Relaxed surfaces of In2Ba3YO4 (P-421m)

Miller indices refer to the conventional cell with roughly a = 6.2 Å, c = 23.6 Å. A slab's termination, or an adsorbate's site, needn't be the most stable one. Unless it was free, the lattice is the bulk crystal's, which may come from another functional.

A (001) slab (12 Ba, 8 In, 16 O and 4 Y atoms), relaxed in r2SCAN:
40
Lattice="6.2581 0 0 0 6.2581 0 0 0 36.7855" pbc="T T F"
Ba 1.807 1.322 7.915
Ba 4.451 4.936 7.915
O 4.283 1.153 8.161
O 1.976 5.105 8.161
O 1.322 1.807 10.279
O 4.936 4.451 10.279
Ba 4.798 1.669 10.558
Ba 1.46 4.589 10.558
Y 1.562 1.567 12.414
Y 4.696 4.691 12.414
O 3.129 0 12.609
O 0 0 12.721
O 3.129 3.129 12.721
O 0 3.129 12.875
Ba 4.7 1.571 14.356
Ba 1.558 4.688 14.356
In 1.587 1.543 16.284
In 4.672 4.716 16.284
In 0 0 18.393
In 3.129 0 18.431
In 0 3.129 18.354
In 3.129 3.129 18.393
In 4.716 1.587 20.501
In 1.543 4.672 20.501
Ba 1.571 1.558 22.43
Ba 4.688 4.7 22.43
O 3.129 0 23.911
O 0 0 24.064
O 3.129 3.129 24.064
O 0 3.129 24.177
Y 4.691 1.562 24.372
Y 1.567 4.696 24.372
Ba 1.669 1.46 26.228
Ba 4.589 4.798 26.228
O 4.451 1.322 26.507
O 1.807 4.936 26.507
O 1.153 1.976 28.625
O 5.105 4.283 28.625
Ba 4.936 1.807 28.87
Ba 1.322 4.451 28.87

A (001) slab with Ba4O4 beyond the crystal's formula (28 Ba, 16 In, 36 O and 8 Y atoms), relaxed in r2SCAN:
88
Lattice="6.2581 0 0 0 12.5163 0 0 0 41.8862" pbc="T T F"
Ba 1.795 1.267 8.205
Ba 4.463 11.253 8.207
O 4.277 1.104 8.347
O 1.982 11.416 8.349
Ba 4.912 2.326 10.431
Ba 1.346 10.193 10.433
O 1.298 2.255 10.466
Ba 1.424 4.967 10.525
Ba 4.833 7.553 10.528
O 4.961 10.264 10.469
O 5.113 4.921 10.763
O 1.146 7.6 10.765
O 4.41 1.313 12.748
O 1.85 11.203 12.752
Ba 1.714 1.474 12.888
O 1.868 4.934 12.924
O 4.389 7.586 12.927
Ba 4.544 11.042 12.892
Ba 4.617 4.858 13.273
Ba 1.641 7.663 13.276
Y 4.69 1.542 14.882
Y 1.569 10.976 14.888
Y 1.574 4.663 15.037
Y 4.683 7.855 15.042
O 6.239 3.128 15.137
O 0.02 9.389 15.144
O 0 0.001 15.222
O 3.152 3.118 15.294
O 0 6.258 15.277
O 3.107 9.402 15.299
O 3.131 0.002 15.373
O 3.127 6.259 15.479
Ba 1.569 1.534 16.844
Ba 4.69 10.989 16.85
Ba 4.685 4.675 16.958
Ba 1.573 7.84 16.963
In 4.72 1.566 18.845
In 1.537 4.625 18.843
In 4.718 7.871 18.823
In 1.543 10.972 18.826
In 0.003 6.264 20.921
In 3.124 6.264 20.874
In 3.127 9.394 20.921
In 3.135 12.511 20.926
In 3.132 3.123 20.965
In 6.253 3.124 21.012
In 0.006 9.392 20.96
In 6.256 12.509 20.966
In 4.666 4.762 23.044
In 1.591 7.821 23.041
In 1.589 1.517 23.063
In 4.672 10.931 23.06
Ba 4.702 1.547 24.923
Ba 1.555 4.712 24.928
Ba 4.698 7.853 25.042
Ba 1.561 10.915 25.036
O 6.257 3.128 26.407
O 0.001 9.386 26.513
O 3.129 3.129 26.61
O 0.023 6.27 26.592
O 6.236 12.502 26.587
O 3.11 6.259 26.749
O 3.129 9.386 26.664
O 3.149 12.514 26.742
Y 1.554 1.532 26.844
Y 4.703 4.724 26.849
Y 1.561 7.846 27.004
Y 4.698 10.927 26.999
Ba 4.77 1.725 28.611
Ba 1.488 4.529 28.613
O 1.26 1.802 28.959
O 4.997 4.453 28.962
Ba 4.843 7.913 28.998
Ba 1.415 10.861 28.994
O 1.281 8.074 29.139
O 4.979 10.701 29.135
O 4.275 1.787 31.122
O 1.984 4.466 31.124
Ba 1.704 1.834 31.358
Ba 4.553 4.42 31.361
O 4.427 7.133 31.42
O 1.831 11.639 31.417
Ba 1.783 7.061 31.456
Ba 4.475 11.71 31.453
O 1.148 8.283 33.539
O 5.111 10.488 33.537
Ba 4.924 8.12 33.681
Ba 1.334 10.651 33.679

A (001) slab with Ba22Y8O32 beyond the crystal's formula (46 Ba, 16 In, 64 O and 16 Y atoms), relaxed in r2SCAN:
142
Lattice="8.8503 0 0 0 8.8503 0 0 0 54.578" pbc="T T F"
Ba 2.212 4.458 7.838
Ba 6.638 4.428 8.006
Ba 2.213 0.036 8.077
O 0.026 4.459 9.193
O 4.399 4.459 9.193
O 2.213 6.642 9.176
O 2.213 2.298 9.304
O 6.638 2.413 9.623
O 0.193 0.011 9.927
O 4.232 0.011 9.928
Y 0 2.261 9.894
Y 4.425 2.261 9.894
Y 0.023 6.613 9.943
Y 4.402 6.614 9.942
O 6.638 6.47 10.068
Ba 6.638 0.095 11.52
Ba 6.638 4.315 11.9
Ba 2.213 8.576 11.872
O 4.541 2.577 11.968
O 8.734 2.576 11.968
Ba 2.213 4.402 11.982
O 0.484 6.451 11.995
O 3.941 6.451 11.994
O 6.637 8.481 14.117
O 2.213 0.373 14.336
O 2.213 3.827 14.431
O 6.638 4.964 14.382
Ba 0.282 2.117 14.482
Ba 4.144 2.117 14.482
Ba 4.74 6.694 14.451
Ba 8.536 6.695 14.451
Ba 6.638 0.266 16.905
Ba 6.638 4.103 16.911
Ba 2.213 4.739 16.907
Ba 2.213 8.539 16.929
O 4.897 2.164 16.984
O 8.379 2.163 16.983
O 0.429 6.655 16.958
O 3.997 6.656 16.959
O 2.213 0.428 19.308
O 2.213 3.987 19.289
O 6.638 4.857 19.292
O 6.639 8.432 19.29
Ba 0.177 2.2 19.569
Ba 4.249 2.2 19.569
Ba 4.608 6.635 19.569
Ba 8.668 6.635 19.569
Y 2.213 4.419 21.413
Y 6.638 4.422 21.416
Y 2.213 8.847 21.429
Y 6.638 8.849 21.421
O 6.638 2.211 21.515
O 2.213 6.633 21.506
O 0 4.424 21.675
O 4.426 4.424 21.675
O 0 8.847 21.678
O 4.427 8.847 21.678
O 2.213 2.211 21.876
O 6.638 6.636 21.86
Ba 0.021 2.213 23.368
Ba 4.406 2.213 23.367
Ba 4.446 6.633 23.363
Ba 8.831 6.633 23.364
In 6.639 0.038 25.221
In 6.639 4.383 25.222
In 2.214 4.468 25.224
In 2.214 8.802 25.223
In 2.214 2.21 27.242
In 6.639 6.636 27.241
In 6.639 2.211 27.334
In 0.001 4.424 27.29
In 4.427 4.424 27.291
In 2.214 6.636 27.343
In 0.001 8.848 27.289
In 4.427 8.848 27.29
In 0.042 2.211 29.356
In 4.387 2.211 29.357
In 4.474 6.636 29.359
In 8.806 6.636 29.358
Ba 6.642 0.019 31.217
Ba 2.212 4.444 31.212
Ba 6.642 4.404 31.217
Ba 2.212 8.83 31.212
O 6.639 2.211 32.72
O 2.214 6.637 32.704
O 0.001 -0.001 32.905
O 4.428 0 32.902
O 0.001 4.424 32.905
O 4.428 4.423 32.902
O 2.214 2.211 33.064
O 6.642 6.637 33.075
Y 0.003 2.212 33.164
Y 4.426 2.212 33.159
Y 0.006 6.637 33.167
Y 4.428 6.637 33.151
Ba 6.64 0.182 35.011
Ba 6.64 4.242 35.011
Ba 2.225 4.601 35.011
Ba 2.225 8.673 35.011
O 4.843 2.212 35.29
O 8.418 2.212 35.288
O 0.438 6.637 35.291
O 3.997 6.637 35.272
O 2.262 0.471 37.597
O 2.261 3.953 37.597
O 6.619 4.853 37.622
O 6.619 8.422 37.622
Ba 0.322 2.212 37.669
Ba 4.159 2.212 37.675
Ba 4.736 6.637 37.651
Ba 8.536 6.637 37.673
Ba 6.58 0.314 40.129
Ba 6.581 4.11 40.129
Ba 2.308 4.706 40.098
O 0.598 6.637 40.148
Ba 2.308 8.568 40.098
O 8.311 2.212 40.198
O 4.052 6.637 40.244
O 4.794 2.213 40.463
O 1.845 0.113 42.612
O 1.846 4.311 42.612
O 6.823 4.909 42.586
Ba 0.023 6.637 42.597
O 6.823 8.366 42.586
Ba 0.11 2.212 42.68
Ba 4.699 6.637 42.708
Ba 4.331 2.212 43.061
O 6.804 2.212 44.512
Y 6.662 4.448 44.638
Y 6.662 8.827 44.638
Y 2.163 -0.001 44.686
Y 2.163 4.425 44.686
O 4.413 4.617 44.653
O 4.413 8.657 44.652
O 2.011 2.212 44.955
O 2.126 6.637 45.277
O 8.816 4.451 45.388
O 6.633 6.637 45.405
O 8.816 8.824 45.388
Ba 4.388 6.638 46.504
Ba 8.847 2.212 46.574
Ba 8.817 6.637 46.743

A (001) slab with Ba2In4Y2O4 beyond the crystal's formula (44 Ba, 32 In, 60 O and 16 Y atoms), relaxed in r2SCAN:
152
Lattice="6.2581 0 0 0 12.5163 0 0 0 60.2014" pbc="T T F"
Ba 4.937 8.109 7.844
Ba 1.323 10.661 7.846
O 1.16 8.29 8.12
O 5.1 10.48 8.122
O 4.462 7.176 10.084
O 1.796 11.594 10.086
Ba 1.693 7.233 10.304
Ba 4.566 11.534 10.306
O 4.372 1.712 10.477
O 1.886 4.541 10.476
Ba 1.72 1.753 10.733
Ba 4.539 4.5 10.733
Y 4.702 7.802 12.151
Y 1.556 10.968 12.152
O 6.257 9.386 12.437
O 3.128 9.385 12.463
Y 4.691 1.573 12.601
Y 1.566 4.681 12.6
O 0.004 6.269 12.646
O 6.255 12.502 12.648
O 3.068 0.006 12.807
O 6.257 3.128 12.783
O 3.191 6.247 12.805
O 3.129 3.127 12.958
Ba 1.576 7.899 14.157
Ba 4.681 10.871 14.158
Ba 1.571 1.474 14.475
Ba 4.687 4.78 14.475
In 4.716 1.491 16.274
In 1.542 4.764 16.274
In 4.732 7.93 16.275
In 1.526 10.839 16.276
In 3.129 3.128 18.322
In 3.144 6.275 18.34
In 3.114 12.496 18.341
In 0 3.127 18.365
In 6.25 6.271 18.393
In 3.129 9.385 18.429
In 0.008 12.5 18.392
In 0 9.385 18.488
In 1.593 1.568 20.47
In 4.665 4.688 20.47
In 1.595 7.773 20.511
In 4.663 10.998 20.511
Ba 4.7 1.575 22.425
Ba 1.558 4.682 22.426
Ba 4.702 7.822 22.412
Ba 1.555 10.949 22.411
O 0 3.128 23.875
O 0 9.386 23.859
O 0.002 -0.001 24.055
O 3.129 3.128 24.066
O 6.256 6.257 24.057
O 3.129 9.386 24.05
O 3.129 0 24.209
O 3.129 6.256 24.208
Y 1.561 7.826 24.348
Y 4.697 10.946 24.346
Y 1.56 1.568 24.36
Y 4.698 4.688 24.361
Ba 4.819 1.688 26.241
Ba 1.438 4.568 26.243
Ba 4.82 7.95 26.233
Ba 1.438 10.823 26.231
O 1.258 1.867 26.472
O 4.999 4.389 26.473
O 1.259 8.129 26.462
O 5 10.644 26.461
O 4.369 1.23 28.766
O 1.888 5.026 28.768
O 4.371 7.51 28.765
O 1.888 11.266 28.763
Ba 1.781 1.338 28.887
Ba 4.477 4.918 28.89
Ba 1.779 7.618 28.885
Ba 4.479 11.157 28.882
Ba 4.908 1.77 31.317
Ba 1.348 4.469 31.312
Ba 4.91 8.049 31.314
Ba 1.35 10.746 31.319
O 1.242 1.877 31.437
O 5.017 4.362 31.433
O 1.24 8.157 31.435
O 5.017 10.638 31.438
O 4.388 1.258 33.74
O 1.87 4.998 33.728
O 4.387 7.52 33.729
O 1.871 11.259 33.741
Ba 1.691 1.437 33.968
Ba 4.567 4.819 33.959
Ba 1.69 7.699 33.96
Ba 4.567 11.08 33.97
Y 1.569 4.699 35.84
Y 4.689 7.819 35.842
Y 4.69 1.561 35.854
Y 1.568 10.957 35.855
O 0 3.131 35.993
O 0 9.387 35.993
O 3.127 3.131 36.145
O 0 6.259 36.136
O 3.131 9.388 36.146
O 0 0.001 36.151
O 3.129 0.001 36.343
O 3.129 6.259 36.326
Ba 1.573 1.565 37.789
Ba 4.687 4.705 37.775
Ba 1.571 7.813 37.776
Ba 4.684 10.954 37.79
In 4.725 1.614 39.69
In 1.536 4.699 39.731
In 4.722 7.82 39.731
In 1.534 10.905 39.691
In 3.129 0.002 41.713
In 0 0.002 41.772
In 3.121 3.116 41.809
In 3.129 6.26 41.836
In 3.137 9.404 41.809
In 0.015 3.112 41.861
In 0 6.26 41.88
In 6.243 9.407 41.861
In 1.603 1.457 43.926
In 4.671 4.623 43.928
In 1.587 7.896 43.928
In 4.655 11.064 43.925
Ba 1.558 4.607 45.727
Ba 4.7 7.914 45.726
Ba 4.705 1.488 46.044
Ba 1.552 11.032 46.043
O -0.001 6.26 47.244
O 0.061 3.14 47.396
O 3.128 6.26 47.418
O 6.197 9.381 47.394
O 3.133 3.118 47.555
Y 4.696 4.707 47.602
Y 1.562 7.814 47.601
O 3.126 9.402 47.553
O -0.001 0.002 47.738
O 3.128 0.001 47.765
Y 4.685 10.936 48.049
Y 1.573 1.585 48.05
Ba 1.409 4.887 49.469
Ba 4.849 7.635 49.469
O 5.015 4.846 49.726
O 1.243 7.676 49.725
Ba 4.822 2.154 49.898
Ba 1.437 10.37 49.895
O 1.333 2.211 50.117
O 4.925 10.31 50.115
O 4.29 1.098 52.082
O 1.971 11.424 52.08
Ba 1.808 1.278 52.357
Ba 4.452 11.243 52.356

A (001) slab with In12 beyond the crystal's formula (24 Ba, 28 In, 32 O and 8 Y atoms), relaxed in r2SCAN:
92
Lattice="6.2581 0 0 0 12.5163 0 0 0 43.409" pbc="T T F"
In 1.364 8.292 8.217
In 1.302 1.055 8.299
In 3.068 10.901 8.665
In 4.647 0.702 9.693
In 3.051 3.242 9.708
In 3.124 6.214 9.713
In 4.818 8.712 9.67
In 0.658 11.045 10.52
In 0.164 3.015 10.612
In 0.253 6.392 10.676
In 2.093 8.599 11.593
In 2.044 0.941 11.708
In 4.248 10.973 11.939
In 4.539 4.715 12.025
Ba 4.774 1.551 13.949
Ba 1.551 4.671 13.903
Ba 4.725 7.849 13.965
Ba 1.528 10.964 14.204
O 0.04 3.126 15.403
O 0.024 6.245 15.533
O 6.241 9.351 15.519
O 3.173 3.072 15.605
O 6.215 0.024 15.728
O 3.129 6.248 15.685
O 3.12 9.366 15.752
Y 4.704 4.688 15.85
Y 1.572 1.581 16.003
Y 1.564 7.793 15.971
O 3.082 12.463 16.035
Y 4.682 10.923 16.056
Ba 4.802 1.744 17.786
Ba 1.429 4.62 17.798
Ba 4.816 7.864 17.86
Ba 1.454 10.766 17.904
O 4.987 4.481 17.983
O 1.23 1.979 18.071
O 1.268 7.97 18.087
O 5.036 10.557 18.142
O 4.369 1.341 20.347
O 1.888 4.923 20.367
O 4.363 7.395 20.396
O 1.904 11.342 20.373
Ba 1.774 1.43 20.471
Ba 4.485 4.8 20.475
Ba 1.785 7.505 20.521
Ba 4.487 11.265 20.493
Ba 1.336 4.408 22.915
Ba 4.899 8.098 22.889
Ba 1.359 10.794 22.915
Ba 4.903 1.711 22.957
O 5.024 4.278 23.039
O 1.231 8.176 23.026
O 5.016 10.714 23.038
O 1.235 1.839 23.05
O 1.867 4.85 25.343
O 4.355 7.438 25.264
O 1.892 11.368 25.318
O 4.395 1.354 25.429
Ba 1.677 7.639 25.506
Ba 1.699 1.499 25.611
Ba 4.57 4.745 25.57
Ba 4.584 11.129 25.603
Y 4.705 7.802 27.351
O 0.044 9.345 27.38
Y 1.557 10.974 27.391
Y 1.565 4.67 27.455
Y 4.683 1.562 27.561
O 6.255 3.124 27.726
O 0.009 6.247 27.661
O 3.17 9.417 27.671
O 6.217 12.464 27.797
O 3.105 3.119 27.884
O 3.149 6.231 27.896
O 3.088 12.515 28
Ba 1.601 7.847 29.204
Ba 4.616 10.939 29.449
Ba 1.578 1.541 29.507
Ba 4.66 4.726 29.452
In 4.849 1.581 31.382
In 5.14 7.851 31.472
In 1.078 10.33 31.709
In 1.045 5.47 31.807
In 2.883 3.265 32.732
In 2.962 12.405 32.796
In 2.47 7.916 32.889
In 0.075 0.117 33.706
In 0.01 3.088 33.687
In 4.578 5.587 33.733
In 4.733 10.095 33.721
In 0.061 7.782 34.747
In 1.824 10.449 35.116
In 1.77 5.17 35.183

A (001) slab with Ba20Y8O32 beyond the crystal's formula (44 Ba, 16 In, 64 O and 16 Y atoms), relaxed in r2SCAN:
140
Lattice="8.8503 0 0 0 8.8503 0 0 0 54.578" pbc="T T F"
Ba 2.211 0.005 7.917
Ba 6.64 8.845 7.917
O 0 0 8.996
O 4.425 0 8.989
O 6.638 2.047 9.313
O 2.212 6.803 9.313
O 2.212 1.961 9.63
O 6.638 6.89 9.63
Y 4.438 2.224 9.809
Y 8.838 2.225 9.812
Y 0.013 6.626 9.812
Y 4.413 6.626 9.809
O 0 4.425 10.106
O 4.425 4.425 10.102
Ba 6.637 4.234 11.525
Ba 2.214 4.616 11.525
Ba 6.638 0.007 11.77
Ba 2.213 8.844 11.77
O 4.714 1.851 11.865
O 8.56 1.852 11.867
O 0.291 6.998 11.867
O 4.137 6.999 11.865
O 2.214 4.073 14.147
O 6.636 4.778 14.147
O 2.213 0.607 14.311
Ba 0.294 2.302 14.296
Ba 4.133 2.301 14.295
Ba 4.717 6.549 14.295
Ba 8.556 6.548 14.296
O 6.637 8.243 14.311
Ba 6.638 0.304 16.737
Ba 6.638 4.13 16.743
Ba 2.213 4.72 16.743
Ba 2.212 8.546 16.737
O 4.879 2.238 16.87
O 8.397 2.238 16.87
O 0.453 6.612 16.87
O 3.971 6.612 16.87
O 2.213 0.442 19.172
O 2.213 3.997 19.178
O 6.637 4.853 19.178
O 6.637 8.409 19.172
Ba 0.18 2.218 19.38
Ba 4.246 2.218 19.38
Ba 4.605 6.633 19.38
Ba 8.671 6.633 19.38
Y 2.213 0.01 21.279
Y 2.213 4.418 21.288
Y 6.638 4.433 21.288
Y 6.638 8.84 21.279
O 6.638 2.211 21.448
O 2.213 6.639 21.448
O 0 0 21.591
O 4.425 0 21.593
O 0 4.425 21.596
O 4.425 4.425 21.598
O 2.213 2.213 21.785
O 6.638 6.638 21.785
Ba 0.005 2.21 23.212
Ba 4.42 2.21 23.213
Ba 4.43 6.64 23.213
Ba 8.845 6.64 23.212
In 6.639 0.034 25.177
In 6.639 4.391 25.175
In 2.211 4.459 25.175
In 2.211 8.817 25.177
In 2.212 2.213 27.247
In 6.638 6.637 27.247
In 0 0 27.291
In 4.425 0 27.289
In 6.638 2.213 27.331
In 0 4.425 27.289
In 4.425 4.425 27.287
In 2.212 6.638 27.331
In 0.034 2.214 29.403
In 4.392 2.214 29.401
In 4.459 6.637 29.401
In 8.816 6.637 29.403
Ba 6.636 0.005 31.365
Ba 2.215 4.43 31.366
Ba 6.636 4.42 31.366
Ba 2.215 8.845 31.365
O 6.638 2.213 32.793
O 2.212 6.638 32.793
O 0 0 32.98
O 4.425 0 32.985
O 0 4.425 32.982
O 4.425 4.425 32.987
O 2.214 2.212 33.13
O 6.636 6.638 33.13
Y 4.435 2.212 33.299
Y 8.843 2.212 33.29
Y 0.007 6.638 33.29
Y 4.415 6.638 33.299
Ba 6.643 0.179 35.198
Ba 6.643 4.246 35.198
Ba 2.208 4.605 35.198
Ba 2.208 8.671 35.198
O 4.867 2.212 35.406
O 8.422 2.212 35.4
O 0.428 6.639 35.4
O 3.984 6.638 35.406
O 2.187 0.454 37.708
O 2.187 3.972 37.708
O 6.663 4.878 37.708
O 6.663 8.397 37.708
Ba 0.295 2.213 37.835
Ba 4.121 2.213 37.841
Ba 4.729 6.638 37.841
Ba 8.555 6.638 37.835
Ba 6.727 0.292 40.283
O 5.033 2.212 40.267
Ba 6.727 4.131 40.282
Ba 2.123 4.719 40.282
O 3.818 6.638 40.267
Ba 2.124 8.558 40.283
O 8.498 2.211 40.431
O 0.352 6.639 40.431
O 2.574 0.289 42.713
O 2.573 4.134 42.711
O 6.277 4.716 42.711
O 6.276 8.562 42.713
Ba 4.418 2.212 42.808
Ba 4.432 6.638 42.808
Ba 0.191 2.211 43.054
Ba 8.659 6.639 43.054
O 0 0 44.476
O 0 4.425 44.472
Y 2.201 0.012 44.77
Y 2.201 4.412 44.766
Y 6.65 4.438 44.766
Y 6.649 8.838 44.77
O 6.386 2.213 44.948
O 2.465 6.637 44.948
O 2.378 2.213 45.265
O 6.472 6.637 45.265
O 4.425 0 45.589
O 4.425 4.425 45.582
Ba 4.43 2.214 46.661
Ba 4.42 6.636 46.661

A (001) slab with Ba12O12 beyond the crystal's formula (36 Ba, 16 In, 44 O and 8 Y atoms), relaxed in r2SCAN:
104
Lattice="6.2581 0 0 0 12.5163 0 0 0 46.9436" pbc="T T F"
Ba 4.936 8.164 8.173
Ba 1.313 10.734 8.23
O 1.162 8.358 8.389
O 5.09 10.525 8.454
Ba 1.799 7.123 10.441
O 4.406 7.111 10.369
Ba 4.529 4.478 10.534
O 1.836 11.668 10.478
Ba 1.738 1.822 10.625
O 2.03 4.515 10.59
Ba 4.459 11.668 10.564
O 4.249 1.767 10.675
Ba 4.89 7.95 12.842
Ba 1.35 10.637 12.847
O 1.26 7.968 12.967
O 5.01 10.606 12.979
Ba 4.937 1.882 13.118
O 1.282 2.029 13.122
O 4.973 4.483 13.079
Ba 1.347 4.641 13.078
O 1.832 11.207 15.319
O 4.333 1.207 15.436
O 4.408 7.561 15.353
O 1.936 5.041 15.461
Ba 4.556 11.039 15.529
Ba 1.698 1.426 15.625
Ba 1.698 7.723 15.585
Ba 4.567 4.872 15.663
Y 4.685 1.548 17.526
Y 1.573 4.701 17.544
Y 4.694 7.833 17.481
Y 1.564 10.954 17.455
O 6.257 3.128 17.611
O 0.006 9.387 17.645
O 3.133 3.128 17.837
O 6.255 6.265 17.79
O 3.125 9.39 17.762
O 0.002 12.51 17.797
O 3.146 6.272 17.997
O 3.109 12.506 17.989
Ba 1.572 1.541 19.446
Ba 1.574 7.831 19.424
Ba 4.684 10.952 19.412
Ba 4.685 4.71 19.454
In 4.724 1.586 21.36
In 1.532 4.674 21.367
In 4.726 7.862 21.368
In 1.533 10.91 21.362
In 3.129 6.261 23.425
In 3.128 12.514 23.411
In 0 3.126 23.519
In 3.128 3.127 23.463
In 6.257 6.261 23.48
In 3.129 9.389 23.478
In 6.257 9.39 23.533
In 0 12.514 23.466
In 1.597 1.525 25.576
In 4.661 4.713 25.577
In 1.595 7.802 25.584
In 4.662 10.993 25.582
Ba 4.703 1.557 27.519
Ba 1.556 4.677 27.49
Ba 4.701 7.846 27.498
Ba 1.555 10.951 27.532
O 0.017 3.116 28.947
O 6.238 9.397 28.955
O 0.003 6.259 29.107
O 3.132 9.393 29.146
O 3.126 3.122 29.154
O 6.254 12.513 29.182
O 3.135 0.001 29.298
O 3.128 6.259 29.333
Y 4.703 4.686 29.4
Y 1.556 7.839 29.418
Y 1.564 1.554 29.463
Y 4.693 10.949 29.488
Ba 1.438 4.515 31.281
Ba 4.827 7.961 31.319
Ba 4.827 1.664 31.359
Ba 1.427 10.865 31.415
O 5.065 4.346 31.482
O 1.204 8.18 31.507
O 1.279 1.827 31.59
O 4.961 10.696 31.625
O 4.411 7.359 33.822
Ba 1.808 7.506 33.826
Ba 4.476 4.746 33.866
O 1.844 4.905 33.865
O 4.39 1.419 33.977
O 1.88 11.297 33.965
Ba 1.761 1.437 34.101
Ba 4.479 11.266 34.097
O 1.12 7.62 36.269
Ba 4.867 7.565 36.319
Ba 1.4 4.909 36.409
O 5.159 4.873 36.353
Ba 1.33 10.236 36.379
Ba 4.928 2.264 36.503
O 4.965 10.235 36.465
O 1.277 2.276 36.574
O 1.961 11.379 38.489
O 4.291 1.029 38.555
Ba 4.442 11.169 38.714
Ba 1.807 1.223 38.771

A (001) slab with Ba12Y4O16 beyond the crystal's formula (24 Ba, 8 In, 32 O and 8 Y atoms), relaxed in r2SCAN:
72
Lattice="6.2581 0 0 0 6.2581 0 0 0 54.578" pbc="T T F"
Ba 1.56 1.569 7.978
Ba 4.698 4.689 7.978
O 3.129 0 9.366
O 0 0 9.571
O 3.129 3.129 9.571
O 0 3.129 9.717
Y 4.684 1.555 9.942
Y 1.574 4.703 9.942
Ba 1.691 1.438 11.883
Ba 4.567 4.82 11.883
O 4.378 1.249 12.04
O 1.88 5.009 12.04
O 1.24 1.889 14.332
O 5.018 4.369 14.332
Ba 4.906 1.777 14.52
Ba 1.352 4.481 14.52
O 4.373 1.244 17
Ba 1.78 1.349 16.956
Ba 4.478 4.909 16.956
O 1.885 5.014 17
O 1.263 1.866 19.324
O 4.995 4.392 19.324
Ba 4.82 1.69 19.622
Ba 1.439 4.568 19.622
O 3.129 0 21.52
Y 1.566 1.563 21.455
Y 4.692 4.695 21.455
O 0 0 21.697
O 3.129 3.129 21.697
O 0 3.129 21.888
Ba 4.712 1.583 23.405
Ba 1.546 4.675 23.405
In 1.6 1.529 25.232
In 4.658 4.729 25.232
In 0 3.129 27.229
In 0 0 27.289
In 3.129 0 27.349
In 3.129 3.129 27.289
In 4.729 1.6 29.346
In 1.529 4.658 29.346
Ba 1.583 1.546 31.173
Ba 4.675 4.712 31.173
O 3.129 0 32.69
O 0 0 32.881
O 3.129 3.129 32.881
Y 4.695 1.566 33.124
O 0 3.129 33.058
Y 1.563 4.692 33.124
Ba 1.69 1.439 34.957
Ba 4.568 4.82 34.957
O 4.392 1.263 35.254
O 1.866 4.995 35.254
Ba 4.909 1.78 37.622
O 1.244 1.885 37.578
O 5.014 4.373 37.578
Ba 1.349 4.478 37.622
Ba 1.777 1.352 40.058
Ba 4.481 4.906 40.058
O 4.369 1.24 40.246
O 1.889 5.018 40.246
O 1.249 1.88 42.538
O 5.009 4.378 42.538
Ba 4.82 1.691 42.695
Ba 1.438 4.567 42.695
Y 1.555 1.574 44.636
Y 4.703 4.684 44.636
O 3.129 0 44.861
O 0 0 45.007
O 3.129 3.129 45.007
O 0 3.129 45.212
Ba 4.689 1.56 46.6
Ba 1.569 4.698 46.6

A (001) slab with Ba8O8 beyond the crystal's formula (20 Ba, 8 In, 24 O and 4 Y atoms), relaxed in r2SCAN:
56
Lattice="6.2581 0 0 0 6.2581 0 0 0 46.9436" pbc="T T F"
Ba 1.809 1.32 8.001
Ba 4.449 4.938 8.001
O 4.273 1.144 8.171
O 1.985 5.114 8.171
O 1.275 1.854 10.398
O 4.983 4.404 10.398
Ba 4.912 1.783 10.508
Ba 1.346 4.475 10.508
Ba 1.782 1.347 12.956
Ba 4.476 4.911 12.956
O 4.37 1.241 13.069
O 1.888 5.017 13.069
O 1.259 1.87 15.376
O 4.999 4.388 15.376
Ba 4.821 1.692 15.603
Ba 1.437 4.566 15.603
Y 1.561 1.569 17.488
Y 4.698 4.69 17.488
O 3.129 0 17.636
O 0 0 17.787
O 3.129 3.129 17.787
O 0 3.129 17.976
Ba 4.701 1.572 19.426
Ba 1.557 4.686 19.426
In 1.593 1.536 21.363
In 4.665 4.722 21.363
In 0 3.129 23.423
In 0 0 23.472
In 3.129 0 23.521
In 3.129 3.129 23.472
In 4.722 1.593 25.581
In 1.536 4.665 25.581
Ba 1.572 1.557 27.517
Ba 4.686 4.701 27.517
O 3.129 0 28.968
O 0 0 29.157
O 3.129 3.129 29.157
O 0 3.129 29.308
Y 4.69 1.561 29.455
Y 1.569 4.698 29.455
Ba 1.692 1.437 31.341
Ba 4.566 4.821 31.341
O 4.388 1.259 31.568
O 1.87 4.999 31.568
O 1.241 1.888 33.875
O 5.017 4.37 33.875
Ba 4.911 1.782 33.988
Ba 1.347 4.476 33.988
Ba 1.783 1.346 36.436
Ba 4.475 4.912 36.436
O 4.404 1.275 36.545
O 1.854 4.983 36.545
O 1.144 1.985 38.772
O 5.114 4.273 38.772
Ba 4.938 1.809 38.943
Ba 1.32 4.449 38.943
